Relaxed structures: PbTiO3/NaSbO3 on LaAl0.5Ga0.5O3(001)

Each layer is strained to the substrate's lattice, and an alloy is one ordered cell. In a superlattice, the layers' middles were held while the interfaces relaxed.

Bulk PbTiO3, strained in its (001) plane, started from a⁻a⁻c⁺ tilts (PbTiO3), relaxed in r2SCAN:
{"group": "Pnma", "cell": {"a": 5.436, "b": 8.052, "c": 5.436}, "sites": [["O", "4c", 0.0001, 0.25, 0.0004], ["O", "8d", 0.2257, 0.0001, 0.7258], ["Pb", "4c", 0.0001, 0.75, 0.4999], ["Ti", "4a", 0, 0, 0]]}

Bulk PbTiO3, strained in its (001) plane, started from a⁻a⁻c⁻ tilts (PbTiO3), relaxed in r2SCAN:
{"group": "C2/c", "cell": {"a": 9.715, "b": 5.436, "c": 5.436, "beta": 124.02}, "sites": [["O", "4e", 0, 0.25, 0.75], ["O", "8f", 0.25, 0.4717, 0.2783], ["Pb", "4e", 0, 0.2501, 0.25], ["Ti", "4c", 0.25, 0.25, 0]]}

Bulk NaSbO3, strained in its (001) plane, started from a⁻a⁻c⁺ tilts (NaSbO3), relaxed in r2SCAN:
{"group": "Pnma", "cell": {"a": 5.436, "b": 7.676, "c": 5.436}, "sites": [["Na", "4c", 0.0371, 0.75, 0.4929], ["O", "4c", 0.0228, 0.25, 0.0874], ["O", "8d", 0.2055, 0.0448, 0.7039], ["Sb", "4a", 0, 0, 0]]}

Bulk NaSbO3, strained in its (001) plane, started from a⁻a⁻c⁻ tilts (NaSbO3), relaxed in r2SCAN:
{"group": "C2/c", "cell": {"a": 9.438, "b": 5.436, "c": 5.436, "beta": 125.17}, "sites": [["Na", "4e", 0, 0.249, 0.25], ["O", "4e", 0, 0.1698, 0.75], ["O", "8f", 0.2101, 0.457, 0.2532], ["Sb", "4c", 0.25, 0.25, 0]]}

A superlattice of the two layers (11 Na, 72 O, 13 Pb, 11 Sb and 13 Ti atoms), relaxed in r2SCAN:
120
Lattice="5.436 0 0 0 5.436 0 0 -0.0019 47.2792" pbc="T T T"
Sb 0.008 5.413 0.024
Ti 2.7 2.691 0.122
O 3.881 1.166 0.178
O 4.262 3.861 0.182
O 0.425 0.096 1.945
Na 5.421 2.56 1.871
O 2.35 2.782 1.939
Na 2.744 5.268 1.869
O 3.812 1.092 3.518
O 4.339 3.815 3.509
Sb 2.724 2.711 3.861
Sb 5.43 5.431 3.858
O 1.105 1.596 4.189
O 1.61 4.312 4.184
Na 2.678 0.198 5.756
O 3.2 2.588 5.769
Na 0.041 2.919 5.759
O 4.955 5.303 5.768
O 1.108 1.601 7.332
O 1.61 4.319 7.332
Sb 0 0 7.676
Sb 2.718 2.718 7.676
O 3.826 1.117 8.019
O 4.328 3.835 8.019
O 0.475 0.124 9.595
Na 5.398 2.516 9.595
O 2.243 2.842 9.595
Na 2.756 5.234 9.595
O 3.826 1.117 11.17
O 4.328 3.835 11.17
Sb 0 0 11.514
Sb 2.718 2.718 11.514
O 1.108 1.601 11.857
O 1.61 4.319 11.857
Na 2.68 0.202 13.432
O 3.193 2.594 13.432
Na 0.038 2.92 13.432
O 4.961 5.312 13.432
O 1.105 1.604 14.999
O 1.611 4.325 15.027
Sb 5.429 0.006 15.347
Sb 2.719 2.716 15.346
O 3.816 1.111 15.682
O 4.329 3.834 15.693
O 0.434 0.161 17.264
Na 5.411 2.541 17.275
O 2.268 2.799 17.263
Na 2.735 5.24 17.264
O 3.794 1.092 18.927
O 4.324 3.834 18.87
Sb 5.434 0.002 19.185
Sb 2.707 2.716 19.189
O 1.638 4.363 19.359
O 1.065 1.649 19.516
O 3 2.761 21.137
O 5.224 5.334 21.141
Pb 2.711 0.033 21.341
Na 5.426 2.779 21.382
O 1.292 1.441 23.036
O 1.42 4.144 23.089
Ti 5.429 0.014 23.162
O 4.021 1.31 23.248
Ti 2.726 2.733 23.156
O 4.125 4.044 23.28
Pb 0.005 2.723 25.129
O 0.097 0.024 25.155
Pb 2.723 0.005 25.17
O 2.632 2.704 25.156
O 4.226 1.505 27.127
O 3.935 4.223 27.118
Ti 0.011 0.005 27.159
O 1.514 1.208 27.205
Ti 2.713 2.719 27.156
O 1.212 3.928 27.187
O 2.744 2.723 29.168
Pb 5.431 2.717 29.164
Pb 2.727 5.432 29.17
O 5.413 5.433 29.168
Ti 0 -0.001 31.174
O 3.923 1.205 31.174
O 1.205 1.512 31.174
Ti 2.718 2.717 31.174
O 4.231 3.923 31.174
O 1.513 4.23 31.174
O 0 -0.001 33.187
Pb 2.717 -0.001 33.187
Pb 0.001 2.717 33.187
O 2.718 2.717 33.187
Ti 0 -0.001 35.2
O 1.513 1.204 35.2
O 4.231 1.512 35.2
Ti 2.718 2.717 35.2
O 1.205 3.922 35.2
O 3.923 4.23 35.2
O 0 -0.001 37.213
Pb 2.719 -0.001 37.213
Pb -0.001 2.717 37.213
O 2.718 2.717 37.213
Ti 0.004 0.002 39.169
O 3.924 1.2 39.238
O 1.189 1.521 39.204
O 4.24 3.929 39.238
O 1.516 4.25 39.204
Ti 2.714 2.72 39.264
O 0.054 0.006 41.241
Pb 2.713 0.002 41.222
Pb 0.007 2.719 41.224
O 2.665 2.725 41.194
Ti 5.428 0.001 43.146
O 4.191 1.48 43.171
O 3.963 4.204 43.167
O 1.452 1.269 43.293
Ti 2.729 2.719 43.328
O 1.252 3.991 43.295
Pb 2.721 0.003 45.211
Pb 0.003 2.724 45.215
O 2.853 2.721 45.222
O 5.254 5.421 45.303
O 1.189 1.533 47.077
O 1.555 4.229 47.078
